Relaxed crystal structures

Nb2V3MoFe3 (Imma), relaxed in r2SCAN:
{"group": "Imma", "cell": {"a": 4.912, "b": 4.922, "c": 20.776}, "sites": [["Mo", "4e", 0, 0.25, 0.1255], ["Nb", "4e", 0, 0.25, 0.4576], ["Nb", "4e", 0, 0.25, 0.7932], ["V", "4a", 0, 0, 0], ["V", "8h", 0, 0.0012, 0.3335], ["Fe", "4c", 0.25, 0.25, 0.25], ["Fe", "8i", 0.2512, 0.25, 0.5835]]}
